Relaxed structures: P63/mmc CuS(0001) on Fm-3m LaH2(110)

11 cells of CuS(0001) on 6 of LaH2(110), with [5-4-10] along [1-1-1]; the film is strained by +3.7% and −2.8% in the plane and −0.2% along its normal. The learned potential PET-MAD placed the film on the substrate, for up to three pairs of terminations. DFT then relaxed up to 6 Å on each side of the interface, with the rest of the substrate held and the rest of the film rigid, and the same atoms of each slab alone.

The interface (66 Cu, 72 H, 36 La and 66 S atoms), relaxed in r2SCAN+rVV10:
240
Lattice="7.9914 5.6508 0 -7.9914 11.3015 0 0 0 40.32" pbc="T T F"
H 0.001 1.511 7.249
H -3.995 7.161 7.249
H 0.001 7.161 7.249
H 3.997 7.161 7.249
H -3.995 12.812 7.249
H 0.001 12.812 7.249
H -0.003 4.144 7.253
H 3.993 4.144 7.253
H -3.998 9.795 7.253
H -0.003 9.795 7.253
H 3.993 9.795 7.253
H -0.003 15.446 7.253
La -1.995 2.832 7.484
La 2.001 2.832 7.484
La -5.99 8.483 7.484
La -1.995 8.483 7.484
La 2.001 8.483 7.484
La -1.995 14.134 7.484
La -0.003 5.653 9.223
La 3.992 5.653 9.223
La 7.988 5.653 9.223
La -3.999 11.304 9.223
La -0.003 11.304 9.223
La 3.992 11.304 9.223
H -2.003 4.267 9.273
H 1.993 4.267 9.273
H 5.988 4.267 9.273
H -2.006 7.042 9.274
H 1.989 7.042 9.274
H 5.985 7.042 9.274
H -5.999 9.918 9.273
H -2.003 9.918 9.273
H 1.993 9.918 9.273
H -6.002 12.693 9.274
H -2.006 12.693 9.274
H 1.989 12.693 9.274
H -0.003 1.398 11.27
La -1.998 2.827 11.265
La 1.998 2.827 11.265
H -0.005 4.256 11.271
H 3.991 4.256 11.271
H -3.999 7.049 11.27
H -0.003 7.049 11.27
H 3.993 7.049 11.27
La -5.994 8.478 11.265
La -1.998 8.478 11.265
La 1.998 8.478 11.265
H -4.001 9.907 11.271
H -0.005 9.907 11.271
H 3.991 9.907 11.271
H -3.999 12.7 11.27
H -0.003 12.7 11.27
La -1.998 14.129 11.265
H -0.005 15.558 11.271
H 5.971 4.27 13.233
La 0.009 5.639 13.201
La 3.963 5.617 13.247
La 7.967 5.67 13.212
H -1.977 7.03 13.242
H -6.006 9.999 13.162
H -1.993 9.978 13.177
La -3.998 11.329 13.204
La 0.024 11.3 13.209
H 2.036 12.648 13.201
H -1.989 12.658 13.193
H 1.973 1.431 13.304
H -1.974 4.199 13.308
H 1.98 4.203 13.32
La -3.959 5.632 13.256
H 2.007 7.084 13.319
H 5.94 7.068 13.303
H 2.02 9.887 13.3
H 3.99 9.572 14.909
La -5.991 8.541 15.08
La -1.946 8.597 15.139
H 0.019 1.322 15.216
H 3.986 4.118 15.238
H -0.075 4.186 15.156
H 0.01 7.07 15.231
H -3.972 7.156 15.236
H 0.053 12.731 15.202
La -1.976 14.057 15.172
H -3.955 9.937 15.252
H 0.059 9.963 15.314
H -4.012 12.698 15.313
H -0.005 15.556 15.254
La 1.904 2.762 15.392
H 3.892 6.985 15.385
La 5.962 8.397 15.399
La 2.01 8.534 15.372
H 5.985 6.246 16.326
H -2.382 4.902 16.364
H 1.936 4.794 16.492
H 2.224 10.43 16.745
H -1.938 12.407 16.746
H -5.895 12.299 16.832
H 1.907 12.706 16.761
H -1.969 7.141 16.911
H -5.915 9.959 16.893
H -1.864 10.075 16.915
H -1.942 15.421 17.005
La -0.255 5.595 17.2
H 1.89 6.984 17.247
La 4.05 5.387 17.463
La -3.86 11.199 17.473
La 0.108 11.402 17.535
La 0.089 16.817 17.456
La -4.063 6.413 17.651
S -0.405 2.711 17.884
Cu 1.835 7.394 18.823
Cu 5.603 8.288 18.939
Cu 1.109 3.739 19.259
S 3.254 3.262 19.365
S -2.843 8.362 19.486
S 0.864 9.335 19.463
S -3.271 4.655 19.638
S -5.731 11.091 19.637
S -1.949 12.008 19.595
S 1.628 12.909 19.558
S 3.941 7.005 19.674
Cu -0.485 13.767 19.724
S -1.281 15.863 19.71
S 0.409 5.828 19.803
Cu -4.958 8.99 19.778
Cu -1.265 9.863 19.936
Cu -1.807 6.358 20
Cu 2.481 10.76 20.074
Cu -4.068 12.584 20.213
Cu 4.54 4.848 20.415
Cu -7.7 11.423 20.826
Cu 3.02 3.179 21.801
Cu -2.792 8.223 21.821
Cu 0.8 9.32 21.816
Cu 3.661 6.743 21.942
Cu 4.409 10.325 21.916
Cu -2.071 11.82 21.892
Cu 1.559 12.845 21.861
Cu 0.049 5.698 22.008
Cu -5.591 10.725 21.951
Cu -1.363 15.385 21.974
Cu -0.629 2.062 22.244
S 1.531 1.549 22.532
S -1.447 4.131 22.609
S 2.185 5.16 22.614
S 5.779 6.162 22.617
S -4.324 6.707 22.605
S -0.688 7.746 22.602
S 2.906 8.772 22.607
S -3.533 10.249 22.617
S 0.039 11.326 22.607
S -2.886 13.853 22.596
S 0.78 14.885 22.614
S 1.478 1.568 24.718
S -1.428 4.136 24.718
S 2.205 5.164 24.718
S 5.837 6.191 24.718
S -4.334 6.705 24.718
S -0.701 7.733 24.718
S 2.931 8.76 24.718
S -3.607 10.301 24.718
S 0.025 11.328 24.718
S -2.881 13.897 24.718
S 0.752 14.924 24.718
Cu 0.696 3.608 25.408
Cu 4.329 4.635 25.408
Cu 7.961 5.662 25.408
Cu -2.21 6.176 25.408
Cu 1.423 7.203 25.408
Cu 5.055 8.231 25.408
Cu -5.116 8.745 25.408
Cu -1.483 9.772 25.408
Cu 2.149 10.799 25.408
Cu -4.389 12.341 25.408
Cu -0.757 13.368 25.408
S 0.027 0.019 27.729
Cu -0.764 2.054 27.73
Cu 2.868 3.081 27.73
S 0.754 3.615 27.729
S 4.386 4.643 27.729
Cu -0.038 5.65 27.73
S -2.152 6.184 27.729
Cu 3.595 6.677 27.73
S 1.48 7.211 27.729
Cu -2.944 8.218 27.73
S 5.113 8.239 27.729
S -5.058 8.752 27.729
Cu 0.689 9.246 27.73
S -1.426 9.78 27.729
Cu 4.321 10.273 27.73
Cu -5.85 10.787 27.73
S 2.207 10.807 27.729
Cu -2.217 11.814 27.73
S -4.332 12.348 27.729
Cu 1.415 12.842 27.73
S -0.699 13.376 27.729
Cu -1.491 15.41 27.73
Cu 0.674 3.627 30.035
Cu 4.306 4.654 30.035
Cu 7.939 5.682 30.035
Cu -2.232 6.195 30.035
Cu 1.401 7.223 30.035
Cu 5.033 8.25 30.035
Cu -5.138 8.764 30.035
Cu -1.506 9.791 30.035
Cu 2.127 10.819 30.035
Cu -4.411 12.36 30.035
Cu -0.779 13.387 30.035
S 1.468 1.592 30.715
S -1.439 4.16 30.715
S 2.194 5.188 30.715
S 5.826 6.215 30.715
S -4.344 6.729 30.715
S -0.712 7.756 30.715
S 2.921 8.784 30.715
S -3.618 10.325 30.715
S 0.014 11.352 30.715
S -2.891 13.921 30.715
S 0.741 14.948 30.715
S 1.499 1.591 32.9
S -1.407 4.16 32.9
S 2.225 5.187 32.9
S 5.858 6.215 32.9
S -4.313 6.729 32.9
S -0.681 7.756 32.9
S 2.952 8.783 32.9
S -3.587 10.325 32.9
S 0.046 11.352 32.9
S -2.86 13.92 32.9
S 0.772 14.948 32.9
Cu -0.613 2.129 33.084
Cu 3.02 3.157 33.084
Cu 0.114 5.725 33.084
Cu 3.747 6.753 33.084
Cu -2.792 8.294 33.084
Cu 0.841 9.321 33.084
Cu 4.473 10.349 33.084
Cu -5.698 10.862 33.084
Cu -2.065 11.89 33.084
Cu 1.567 12.917 33.084
Cu -1.339 15.486 33.084

The strained slab of P63/mmc CuS(0001) alone (66 Cu and 66 S atoms), relaxed in r2SCAN+rVV10:
132
Lattice="7.9914 5.6508 0 -7.9914 11.3015 0 0 0 26.88" pbc="T T F"
S -0.621 2.087 6.684
S 3.011 3.114 6.684
Cu 0.896 3.656 6.714
Cu 4.528 4.683 6.715
S 0.105 5.683 6.684
Cu -2.01 6.224 6.715
S 3.737 6.711 6.684
Cu 1.623 7.252 6.715
S -2.802 8.251 6.684
Cu 5.256 8.279 6.714
Cu -4.916 8.792 6.715
S 0.831 9.279 6.684
Cu -1.284 9.82 6.715
S 4.464 10.306 6.684
S -5.708 10.819 6.684
Cu 2.349 10.847 6.715
Cu -7.822 11.361 6.714
S -2.076 11.847 6.684
Cu -4.19 12.388 6.715
S 1.557 12.874 6.684
Cu -0.558 13.416 6.715
S -1.349 15.443 6.684
Cu -0.653 2.093 8.956
Cu 2.98 3.12 8.956
Cu 0.074 5.689 8.956
Cu 3.706 6.716 8.956
Cu -2.833 8.257 8.956
Cu 0.8 9.285 8.956
Cu 4.432 10.312 8.956
Cu -5.739 10.826 8.956
Cu -2.106 11.853 8.956
Cu 1.526 12.881 8.956
Cu -1.379 15.449 8.956
S 1.471 1.562 9.723
S -1.435 4.131 9.723
S 2.198 5.158 9.723
S 5.83 6.185 9.723
S -4.341 6.699 9.723
S -0.709 7.727 9.723
S 2.924 8.754 9.723
S -3.615 10.295 9.723
S 0.018 11.322 9.723
S -2.888 13.891 9.723
S 0.745 14.918 9.723
S 1.474 1.556 11.817
S -1.432 4.124 11.817
S 2.2 5.152 11.817
S 5.833 6.179 11.817
S -4.338 6.693 11.817
S -0.705 7.72 11.817
S 2.927 8.748 11.817
S -3.611 10.289 11.817
S 0.021 11.316 11.817
S -2.885 13.885 11.817
S 0.748 14.912 11.817
Cu 0.692 3.595 12.506
Cu 4.324 4.623 12.506
Cu 7.957 5.65 12.506
Cu -2.214 6.164 12.506
Cu 1.419 7.191 12.506
Cu 5.051 8.219 12.506
Cu -5.12 8.732 12.506
Cu -1.487 9.76 12.506
Cu 2.145 10.787 12.506
Cu -4.393 12.328 12.506
Cu -0.761 13.356 12.506
Cu -0.769 2.042 14.828
Cu 2.864 3.069 14.828
S 0.75 3.603 14.828
S 4.382 4.631 14.828
Cu -0.042 5.638 14.828
S -2.157 6.172 14.828
Cu 3.59 6.665 14.828
S 1.476 7.199 14.828
Cu -2.948 8.206 14.828
S 5.108 8.226 14.828
S -5.062 8.74 14.828
Cu 0.684 9.234 14.828
S -1.43 9.768 14.828
Cu 4.317 10.261 14.828
Cu -5.854 10.775 14.828
S 2.203 10.795 14.828
S -7.968 11.309 14.828
Cu -2.221 11.802 14.828
S -4.336 12.336 14.828
Cu 1.411 12.83 14.828
S -0.703 13.364 14.828
Cu -1.495 15.398 14.828
Cu 0.67 3.615 17.134
Cu 4.302 4.642 17.134
Cu 7.935 5.67 17.134
Cu -2.236 6.183 17.134
Cu 1.396 7.211 17.134
Cu 5.029 8.238 17.134
Cu -5.142 8.752 17.134
Cu -1.51 9.779 17.134
Cu 2.123 10.806 17.134
Cu -4.416 12.348 17.134
Cu -0.783 13.375 17.134
S 1.463 1.58 17.813
S -1.443 4.148 17.813
S 2.19 5.175 17.813
S 5.822 6.203 17.813
S -4.349 6.717 17.813
S -0.716 7.744 17.813
S 2.916 8.771 17.813
S -3.622 10.313 17.813
S 0.01 11.34 17.813
S -2.896 13.908 17.813
S 0.737 14.936 17.813
S 1.494 1.579 19.998
S -1.412 4.148 19.998
S 2.221 5.175 19.998
S 5.853 6.203 19.998
S -4.318 6.716 19.998
S -0.685 7.744 19.998
S 2.947 8.771 19.998
S -3.591 10.312 19.998
S 0.041 11.34 19.998
S -2.865 13.908 19.998
S 0.768 14.936 19.998
Cu -0.617 2.117 20.183
Cu 3.016 3.145 20.183
Cu 0.11 5.713 20.183
Cu 3.742 6.741 20.183
Cu -2.796 8.282 20.183
Cu 0.836 9.309 20.183
Cu 4.469 10.337 20.183
Cu -5.702 10.85 20.183
Cu -2.07 11.878 20.183
Cu 1.563 12.905 20.183
Cu -1.343 15.474 20.183
